Relaxed structures: I4/mmm In(110) on Pbcn FeAl3Si2(001)

13 cells of In(110) on 4 of FeAl3Si2(001), with [5-51] along [100]; the film is strained by +0.8% and −0.1% in the plane and −0.5% along its normal. The learned potential PET-MAD placed the film on the substrate, for up to three pairs of terminations. DFT then relaxed up to 6 Å on each side of the interface, with the rest of the substrate held and the rest of the film rigid, and the same atoms of each slab alone.

The interface (Al72Fe24In65Si48), relaxed in r2SCAN+rVV10:
209
Lattice="12.0232 0 0 0 12.0275 0 0 0 38.4" pbc="T T F"
Al 5.116 2.238 7.233
Al 11.128 2.238 7.233
Al 3.898 5.245 7.238
Al 9.909 5.245 7.238
Al 5.116 8.252 7.233
Al 11.128 8.252 7.233
Al 3.898 11.259 7.238
Al 9.909 11.259 7.238
Si 2.075 1.048 7.503
Si 8.086 1.048 7.503
Si 0.932 4.057 7.51
Si 6.944 4.057 7.51
Si 2.075 7.061 7.503
Si 8.086 7.061 7.503
Si 0.932 10.071 7.51
Si 6.944 10.071 7.51
Fe 0.033 0.107 8.28
Fe 6.044 0.107 8.28
Fe 2.979 3.114 8.281
Fe 8.991 3.114 8.281
Fe 0.033 6.121 8.28
Fe 6.044 6.121 8.28
Fe 2.979 9.128 8.281
Fe 8.991 9.128 8.281
Si 4.014 1.059 9.168
Si 10.026 1.059 9.168
Si 5.004 4.059 9.166
Si 11.016 4.059 9.166
Si 4.014 7.072 9.168
Si 10.026 7.072 9.168
Si 5.004 10.073 9.166
Si 11.016 10.073 9.166
Al 0.799 2.217 9.358
Al 6.81 2.217 9.358
Al 2.209 5.23 9.361
Al 8.221 5.23 9.361
Al 0.799 8.231 9.358
Al 6.81 8.231 9.358
Al 2.209 11.244 9.361
Al 8.221 11.244 9.361
Al 3.003 2.993 10.602
Al 9.014 2.993 10.602
Al 0 5.995 10.603
Al 6.011 5.995 10.603
Al 3.003 9.007 10.602
Al 9.014 9.007 10.602
Al 0 12.009 10.603
Al 6.011 12.009 10.603
Al 3.848 0.801 11.879
Al 9.86 0.801 11.879
Al 5.169 3.808 11.879
Al 11.181 3.808 11.879
Al 3.848 6.815 11.879
Al 9.86 6.815 11.879
Al 5.169 9.822 11.879
Al 11.181 9.822 11.879
Si 0.983 1.973 12.047
Si 6.995 1.973 12.047
Si 2.023 4.98 12.047
Si 8.034 4.98 12.047
Si 0.983 7.987 12.047
Si 6.995 7.987 12.047
Si 2.023 10.994 12.047
Si 8.034 10.994 12.047
Fe 3.006 2.938 12.943
Fe 9.017 2.938 12.943
Fe 0 5.945 12.943
Fe 6.012 5.945 12.943
Fe 3.006 8.952 12.943
Fe 9.017 8.952 12.943
Fe 0 11.959 12.943
Fe 6.012 11.959 12.943
Si 5.029 1.973 13.839
Si 11.04 1.973 13.839
Si 3.989 4.98 13.839
Si 10.001 4.98 13.839
Si 5.029 7.987 13.839
Si 11.04 7.987 13.839
Si 3.989 10.994 13.839
Si 10.001 10.994 13.839
Al 2.163 0.801 14.007
Al 8.175 0.801 14.007
Al 0.843 3.808 14.007
Al 6.854 3.808 14.007
Al 2.163 6.815 14.007
Al 8.175 6.815 14.007
Al 0.843 9.822 14.007
Al 6.854 9.822 14.007
Al 3.001 2.996 15.291
Al 9.037 2.998 15.283
Al 5.992 6 15.277
Al 12.018 6.002 15.288
Al 3.006 9.008 15.282
Al 9.034 9.027 15.29
Al 6.008 12.022 15.283
Al 12.012 12.015 15.299
Al 3.808 5.212 16.549
Al 5.188 8.221 16.543
Al 11.223 8.238 16.545
Al 3.799 11.239 16.527
Al 5.174 2.2 16.55
Al 11.194 2.185 16.596
Al 9.859 5.202 16.568
Al 9.855 11.225 16.601
Si 8.045 1.022 16.687
Si 7.005 4.037 16.712
Si 1.009 4.059 16.742
Si 1.984 7.072 16.736
Si 8.024 7.056 16.706
Si 1.013 10.086 16.737
Si 7.031 10.092 16.744
Si 1.971 1.07 16.752
Fe 5.989 0.088 17.642
Fe 9.038 3.096 17.637
Fe 5.98 6.099 17.618
Fe 3.032 9.111 17.632
Fe 12.007 0.084 17.687
Fe 3.032 3.1 17.661
Fe 12.001 6.105 17.654
Fe 9.039 9.106 17.655
Si 3.875 1 18.424
Si 5.112 4.038 18.441
Si 3.883 7.022 18.425
Si 9.95 7.059 18.444
Si 5.073 10.045 18.422
Si 9.899 1.025 18.522
Si 11.143 4.001 18.465
Si 11.129 10.013 18.495
Al 6.925 2.161 18.64
Al 8.081 5.254 18.653
Al 0.887 8.245 18.744
Al 6.918 8.226 18.666
Al 0.908 2.232 18.792
Al 2.102 5.225 18.758
Al 2.132 11.219 18.763
Al 8.121 11.272 18.765
Al 9.066 3.165 20.043
Al 5.796 6.138 20.021
Al 11.87 0.016 20.104
Al 3.274 3.059 20.078
Al 11.816 6.09 20.077
Al 3.171 8.992 20.056
Al 9.127 9.047 20.075
Al 5.714 11.959 20.055
In 6.375 3.401 21.155
In 8.808 6.493 21.159
In 5.643 8.959 21.209
In 1.042 2.076 21.741
In 2.197 5.074 21.702
In 2.174 11.078 21.734
In 9.819 1.157 21.77
In 1.195 7.91 21.755
In 7.756 10.99 21.761
In 10.976 10.001 21.9
In 4.354 1.311 22.03
In 10.802 4.301 21.95
In 5.518 5.957 22.721
In 10.903 7.462 23.951
In 11.649 0.221 24.122
In 7.063 0.788 24.086
In 8.241 5.783 24.11
In 5.326 3.408 24.2
In 3.051 6.738 24.151
In 6.13 8.599 24.192
In 4.236 11.121 24.185
In 9.537 2.864 24.311
In 1.455 9.534 24.313
In 9.018 10.038 24.326
In 2.429 1.982 24.374
In 0.534 4.688 24.357
In 9.323 0.548 26.568
In 4.699 1.473 26.568
In 0.075 2.398 26.568
In 7.473 3.323 26.568
In 2.849 4.248 26.568
In 10.248 5.174 26.568
In 5.624 6.099 26.568
In 0.999 7.024 26.568
In 8.398 7.949 26.568
In 3.774 8.874 26.568
In 11.173 9.8 26.568
In 6.549 10.725 26.568
In 1.924 11.65 26.568
In 11.636 0.08 28.891
In 7.012 1.005 28.891
In 2.388 1.93 28.891
In 9.787 2.855 28.891
In 5.162 3.781 28.891
In 0.538 4.706 28.891
In 7.937 5.631 28.891
In 3.313 6.556 28.891
In 10.711 7.481 28.891
In 6.087 8.406 28.891
In 1.463 9.332 28.891
In 8.862 10.257 28.891
In 4.237 11.182 28.891
In 9.325 0.546 31.215
In 4.7 1.472 31.215
In 0.076 2.397 31.215
In 7.475 3.322 31.215
In 2.85 4.247 31.215
In 10.249 5.172 31.215
In 5.625 6.098 31.215
In 1.001 7.023 31.215
In 8.4 7.948 31.215
In 3.775 8.873 31.215
In 11.174 9.798 31.215
In 6.55 10.724 31.215
In 1.926 11.649 31.215

The strained slab of I4/mmm In(110) alone (In65), relaxed in r2SCAN+rVV10:
65
Lattice="12.0232 0 0 0 12.0275 0 0 0 22.4" pbc="T T F"
In 9.29 0.591 6.445
In 4.66 1.515 6.436
In 0.041 2.448 6.44
In 7.436 3.366 6.442
In 2.814 4.294 6.44
In 10.205 5.219 6.444
In 5.589 6.143 6.439
In 0.962 7.065 6.439
In 8.366 7.997 6.443
In 3.738 8.914 6.438
In 11.142 9.845 6.441
In 6.516 10.767 6.442
In 1.893 11.69 6.439
In 11.606 0.13 8.792
In 6.97 1.052 8.793
In 2.352 1.977 8.792
In 9.75 2.901 8.796
In 5.125 3.827 8.792
In 0.5 4.753 8.795
In 7.898 5.679 8.796
In 3.277 6.603 8.794
In 10.676 7.53 8.794
In 6.05 8.454 8.793
In 1.428 9.376 8.794
In 8.828 10.307 8.798
In 4.2 11.228 8.792
In 9.284 0.582 11.206
In 4.659 1.507 11.206
In 0.035 2.432 11.206
In 7.434 3.357 11.206
In 2.81 4.283 11.206
In 10.209 5.208 11.206
In 5.584 6.133 11.206
In 0.96 7.058 11.206
In 8.359 7.983 11.206
In 3.735 8.909 11.206
In 11.133 9.834 11.206
In 6.509 10.759 11.206
In 1.885 11.684 11.206
In 11.597 0.114 13.529
In 6.973 1.039 13.529
In 2.348 1.964 13.529
In 9.747 2.889 13.529
In 5.123 3.815 13.529
In 0.499 4.74 13.529
In 7.897 5.665 13.529
In 3.273 6.59 13.529
In 10.672 7.515 13.529
In 6.048 8.441 13.529
In 1.423 9.366 13.529
In 8.822 10.291 13.529
In 4.198 11.216 13.529
In 9.285 0.581 15.853
In 4.661 1.506 15.853
In 0.036 2.431 15.853
In 7.435 3.356 15.853
In 2.811 4.281 15.853
In 10.21 5.207 15.853
In 5.585 6.132 15.853
In 0.961 7.057 15.853
In 8.36 7.982 15.853
In 3.736 8.907 15.853
In 11.135 9.832 15.853
In 6.51 10.758 15.853
In 1.886 11.683 15.853

The interface (Al72Fe24In65Si48), relaxed in r2SCAN+rVV10:
209
Lattice="12.0232 0 0 0 12.0275 0 0 0 38.4" pbc="T T F"
Al 2.734 3.013 6.811
Al 8.746 3.013 6.811
Al 2.734 9.027 6.811
Al 8.746 9.027 6.811
Al 5.151 2.199 8.032
Al 11.163 2.199 8.032
Al 5.151 8.213 8.032
Al 11.163 8.213 8.032
Al 3.941 5.255 8.051
Al 9.952 5.255 8.051
Al 3.941 11.269 8.051
Al 9.952 11.269 8.051
Si 2.029 1.007 8.302
Si 8.041 1.007 8.302
Si 2.029 7.021 8.302
Si 8.041 7.021 8.302
Si 0.917 4.112 8.352
Si 6.928 4.112 8.352
Si 0.917 10.126 8.352
Si 6.928 10.126 8.352
Fe 0.021 0.113 9.152
Fe 6.033 0.113 9.152
Fe 3.007 3.127 9.222
Fe 9.019 3.127 9.222
Fe 0.021 6.127 9.152
Fe 6.033 6.127 9.152
Fe 3.007 9.141 9.222
Fe 9.019 9.141 9.222
Si 4.006 1.086 10.012
Si 10.018 1.086 10.012
Si 5.004 4.065 10.032
Si 11.015 4.065 10.032
Si 4.006 7.1 10.012
Si 10.018 7.1 10.012
Si 5.004 10.079 10.032
Si 11.015 10.079 10.032
Al 0.827 2.229 10.199
Al 6.838 2.229 10.199
Al 2.227 5.239 10.237
Al 8.238 5.239 10.237
Al 0.827 8.243 10.199
Al 6.838 8.243 10.199
Al 2.227 11.253 10.237
Al 8.238 11.253 10.237
Al 2.987 2.997 11.51
Al 8.999 2.997 11.51
Al 0.003 6.006 11.48
Al 6.015 6.006 11.48
Al 2.987 9.011 11.51
Al 8.999 9.011 11.51
Al 0.003 12.02 11.48
Al 6.015 12.02 11.48
Al 3.848 0.801 12.774
Al 9.86 0.801 12.774
Al 5.169 3.808 12.774
Al 11.181 3.808 12.774
Al 3.848 6.815 12.774
Al 9.86 6.815 12.774
Al 5.169 9.822 12.774
Al 11.181 9.822 12.774
Si 0.983 1.973 12.942
Si 6.995 1.973 12.942
Si 2.023 4.98 12.942
Si 8.034 4.98 12.942
Si 0.983 7.987 12.942
Si 6.995 7.987 12.942
Si 2.023 10.994 12.942
Si 8.034 10.994 12.942
Fe 3.006 2.938 13.838
Fe 9.017 2.938 13.838
Fe 0 5.945 13.838
Fe 6.012 5.945 13.838
Fe 3.006 8.952 13.838
Fe 9.017 8.952 13.838
Fe 0 11.959 13.838
Fe 6.012 11.959 13.838
Si 5.029 1.973 14.734
Si 11.04 1.973 14.734
Si 3.989 4.98 14.734
Si 10.001 4.98 14.734
Si 5.029 7.987 14.734
Si 11.04 7.987 14.734
Si 3.989 10.994 14.734
Si 10.001 10.994 14.734
Al 2.163 0.801 14.902
Al 8.175 0.801 14.902
Al 0.843 3.808 14.902
Al 6.854 3.808 14.902
Al 2.163 6.815 14.902
Al 8.175 6.815 14.902
Al 0.843 9.822 14.902
Al 6.854 9.822 14.902
Al 3.022 2.986 16.172
Al 9.04 2.994 16.179
Al 0 6.004 16.181
Al 6.011 6.006 16.175
Al 3.013 9.019 16.183
Al 9.036 9.01 16.182
Al 6.003 12.019 16.184
Al 12.014 12.019 16.188
Al 5.196 2.195 17.445
Al 3.83 5.218 17.41
Al 5.2 8.226 17.424
Al 11.223 8.222 17.433
Al 9.813 11.247 17.439
Al 3.803 11.256 17.433
Al 11.216 2.201 17.451
Al 9.861 5.204 17.45
Si 1.985 1.057 17.644
Si 7.992 1.077 17.636
Si 1.001 4.041 17.581
Si 7.04 4.062 17.608
Si 8.033 7.047 17.615
Si 2.01 7.065 17.631
Si 1.015 10.089 17.622
Si 7.018 10.069 17.623
Fe 5.981 0.088 18.529
Fe 3.03 3.107 18.509
Fe 9.042 3.104 18.533
Fe 6.006 6.109 18.512
Fe 12.006 6.108 18.538
Fe 3.03 9.105 18.541
Fe 9.041 9.117 18.536
Fe 11.992 0.078 18.552
Si 3.916 1.025 19.349
Si 9.94 1.012 19.331
Si 5.143 4.044 19.266
Si 11.156 4.024 19.325
Si 3.965 7.024 19.301
Si 9.922 7.051 19.314
Si 11.092 10.033 19.292
Si 5.09 10.065 19.297
Al 2.122 5.182 19.533
Al 6.909 2.244 19.644
Al 8.139 5.21 19.609
Al 6.923 8.195 19.569
Al 0.899 8.258 19.584
Al 2.144 11.219 19.619
Al 8.046 11.265 19.59
Al 0.915 2.248 19.659
Al 9.289 2.918 20.932
Al 3.354 3.064 20.92
Al 3.239 8.94 20.995
Al 9.057 9.205 21.022
In 0.048 6.099 21.296
In 11.942 12.01 21.304
In 5.718 0.239 21.388
In 5.968 5.864 21.383
In 3.081 6.088 22.034
In 6.071 9.268 22.071
In 11.697 9.012 22.179
In 9.07 12.024 22.177
In 8.803 6.684 22.306
In 2.927 11.368 22.42
In 1.199 2.305 22.607
In 7.063 2.76 22.642
In 10.615 4.217 22.958
In 4.314 3.261 23.607
In 2.236 8.495 23.966
In 9.155 9.557 24.348
In 10.373 1.591 24.545
In 11.278 6.976 24.646
In 6.672 7.502 24.564
In 0.124 10.99 24.557
In 7.24 0.386 24.704
In 4.809 10.293 24.727
In 8.216 4.683 24.808
In 2.787 0.994 24.906
In 0.943 4.131 24.908
In 3.839 5.94 24.899
In 5.106 0.725 27.046
In 0.482 1.651 27.046
In 7.88 2.576 27.046
In 3.256 3.501 27.046
In 10.655 4.426 27.046
In 6.031 5.351 27.046
In 1.407 6.277 27.046
In 8.805 7.202 27.046
In 4.181 8.127 27.046
In 11.58 9.052 27.046
In 6.956 9.977 27.046
In 2.331 10.902 27.046
In 9.73 11.828 27.046
In 7.419 0.257 29.368
In 2.795 1.183 29.368
In 10.194 2.108 29.368
In 5.569 3.033 29.368
In 0.945 3.958 29.368
In 8.344 4.883 29.368
In 3.72 5.809 29.368
In 11.119 6.734 29.368
In 6.494 7.659 29.368
In 1.87 8.584 29.368
In 9.269 9.509 29.368
In 4.644 10.434 29.368
In 0.02 11.36 29.368
In 5.107 0.724 31.692
In 0.483 1.649 31.692
In 7.882 2.574 31.692
In 3.257 3.5 31.692
In 10.656 4.425 31.692
In 6.032 5.35 31.692
In 1.408 6.275 31.692
In 8.807 7.2 31.692
In 4.182 8.126 31.692
In 11.581 9.051 31.692
In 6.957 9.976 31.692
In 2.333 10.901 31.692
In 9.732 11.826 31.692

The interface (Al72Fe24In65Si48), relaxed in r2SCAN+rVV10:
209
Lattice="12.0232 0 0 0 12.0275 0 0 0 38.4" pbc="T T F"
Al 0.459 0.04 7.015
Al 6.471 0.04 7.015
Al 2.578 3.066 7.021
Al 8.59 3.066 7.021
Al 0.459 6.054 7.015
Al 6.471 6.054 7.015
Al 2.578 9.08 7.021
Al 8.59 9.08 7.021
Al 5.091 2.245 8.284
Al 11.103 2.245 8.284
Al 3.928 5.256 8.289
Al 9.94 5.256 8.289
Al 5.091 8.259 8.284
Al 11.103 8.259 8.284
Al 3.928 11.27 8.289
Al 9.94 11.27 8.289
Si 2.11 1.073 8.675
Si 8.122 1.073 8.675
Si 0.903 4.074 8.678
Si 6.914 4.074 8.678
Si 2.11 7.087 8.675
Si 8.122 7.087 8.675
Si 0.903 10.088 8.678
Si 6.914 10.088 8.678
Fe 0.028 0.127 9.461
Fe 6.039 0.127 9.461
Fe 2.986 3.136 9.468
Fe 8.997 3.136 9.468
Fe 0.028 6.141 9.461
Fe 6.039 6.141 9.461
Fe 2.986 9.15 9.468
Fe 8.997 9.15 9.468
Si 4.05 1.097 10.325
Si 10.061 1.097 10.325
Si 4.972 4.097 10.324
Si 10.984 4.097 10.324
Si 4.05 7.111 10.325
Si 10.061 7.111 10.325
Si 4.972 10.111 10.324
Si 10.984 10.111 10.324
Al 0.774 2.234 10.53
Al 6.786 2.234 10.53
Al 2.235 5.25 10.531
Al 8.246 5.25 10.531
Al 0.774 8.248 10.53
Al 6.786 8.248 10.53
Al 2.235 11.264 10.531
Al 8.246 11.264 10.531
Al 2.981 2.996 11.794
Al 8.993 2.996 11.794
Al 0.02 5.997 11.792
Al 6.032 5.997 11.792
Al 2.981 9.01 11.794
Al 8.993 9.01 11.794
Al 0.02 12.011 11.792
Al 6.032 12.011 11.792
Al 3.848 0.801 13.07
Al 9.86 0.801 13.07
Al 5.169 3.808 13.07
Al 11.181 3.808 13.07
Al 3.848 6.815 13.07
Al 9.86 6.815 13.07
Al 5.169 9.822 13.07
Al 11.181 9.822 13.07
Si 0.983 1.973 13.238
Si 6.995 1.973 13.238
Si 2.023 4.98 13.238
Si 8.034 4.98 13.238
Si 0.983 7.987 13.238
Si 6.995 7.987 13.238
Si 2.023 10.994 13.238
Si 8.034 10.994 13.238
Fe 3.006 2.938 14.134
Fe 9.017 2.938 14.134
Fe 0 5.945 14.134
Fe 6.012 5.945 14.134
Fe 3.006 8.952 14.134
Fe 9.017 8.952 14.134
Fe 0 11.959 14.134
Fe 6.012 11.959 14.134
Si 5.029 1.973 15.03
Si 11.04 1.973 15.03
Si 3.989 4.98 15.03
Si 10.001 4.98 15.03
Si 5.029 7.987 15.03
Si 11.04 7.987 15.03
Si 3.989 10.994 15.03
Si 10.001 10.994 15.03
Al 2.165 0.798 15.196
Al 8.175 0.79 15.193
Al 0.839 3.802 15.206
Al 6.847 3.808 15.197
Al 2.17 6.805 15.197
Al 8.176 6.809 15.201
Al 0.847 9.809 15.196
Al 6.852 9.81 15.198
Al 3.018 2.997 16.483
Al 9.035 2.99 16.454
Al 0.005 6.007 16.492
Al 5.999 6.014 16.481
Al 3.01 9.004 16.486
Al 9.027 9.012 16.485
Al 6.012 12.016 16.481
Al 11.999 12.012 16.456
Al 5.213 2.213 17.739
Al 11.238 2.232 17.686
Al 3.822 5.226 17.74
Al 9.819 5.236 17.699
Al 5.192 8.234 17.746
Al 11.216 8.258 17.74
Al 3.808 11.236 17.723
Al 9.818 11.265 17.732
Si 1.981 1.069 17.891
Si 8.026 1.072 17.942
Si 7.03 4.078 17.898
Si 8.014 7.057 17.948
Si 1.014 10.091 17.92
Si 7.018 10.07 17.931
Si 1.006 4.064 17.996
Si 2.009 7.059 17.957
Fe 11.986 0.113 18.749
Fe 9.06 3.113 18.744
Fe 5.994 0.109 18.815
Fe 3.028 3.103 18.827
Fe 6.001 6.116 18.835
Fe 12.003 6.121 18.846
Fe 3.029 9.133 18.844
Fe 9.047 9.131 18.828
Si 3.91 1.026 19.555
Si 10.026 1.136 19.608
Si 5.123 4.035 19.566
Si 11.043 4.04 19.574
Si 3.914 7.049 19.609
Si 9.926 7.053 19.567
Si 5.108 10.093 19.595
Si 11.099 10.152 19.594
Al 0.931 2.104 19.937
Al 7.011 2.274 19.897
Al 8.147 5.097 19.912
Al 2.166 5.185 19.932
Al 6.916 8.24 19.875
Al 0.88 8.274 19.869
Al 2.042 11.302 19.877
Al 8.082 11.292 19.875
In 3.379 2.889 21.645
In 0.019 6.08 21.618
In 5.881 6.105 21.618
In 3.103 9.152 21.609
In 9.075 9.176 21.619
In 5.612 0.428 21.675
In 11.354 2.896 22.229
In 9.195 0.624 22.28
In 9.197 6.137 22.336
In 11.942 9.767 22.316
In 1.405 0.37 22.371
In 6.099 9.581 22.358
In 7.295 3.355 22.499
In 2.929 5.867 22.659
In 4.996 7.664 24.28
In 1.737 8.221 24.252
In 3.715 11.166 24.336
In 4.749 3.956 24.359
In 0.275 4.865 24.538
In 10.44 7.908 24.483
In 8.253 10.406 24.51
In 6.495 1.079 24.588
In 2.039 2.148 24.626
In 11.282 11.974 24.602
In 9.459 2.93 24.67
In 7.575 5.734 24.758
In 8.921 0.617 26.894
In 4.297 1.543 26.894
In 11.696 2.468 26.894
In 7.071 3.393 26.894
In 2.447 4.318 26.894
In 9.846 5.243 26.894
In 5.221 6.169 26.894
In 0.597 7.094 26.894
In 7.996 8.019 26.894
In 3.372 8.944 26.894
In 10.771 9.869 26.894
In 6.146 10.795 26.894
In 1.522 11.72 26.894
In 11.234 0.149 29.217
In 6.61 1.075 29.217
In 1.986 2 29.217
In 9.384 2.925 29.217
In 4.76 3.85 29.217
In 0.136 4.776 29.217
In 7.535 5.701 29.217
In 2.91 6.626 29.217
In 10.309 7.551 29.217
In 5.685 8.476 29.217
In 1.061 9.401 29.217
In 8.46 10.327 29.217
In 3.835 11.252 29.217
In 8.922 0.616 31.54
In 4.298 1.541 31.54
In 11.697 2.466 31.54
In 7.073 3.392 31.54
In 2.448 4.317 31.54
In 9.847 5.242 31.54
In 5.223 6.167 31.54
In 0.599 7.092 31.54
In 7.997 8.018 31.54
In 3.373 8.943 31.54
In 10.772 9.868 31.54
In 6.148 10.793 31.54
In 1.523 11.718 31.54
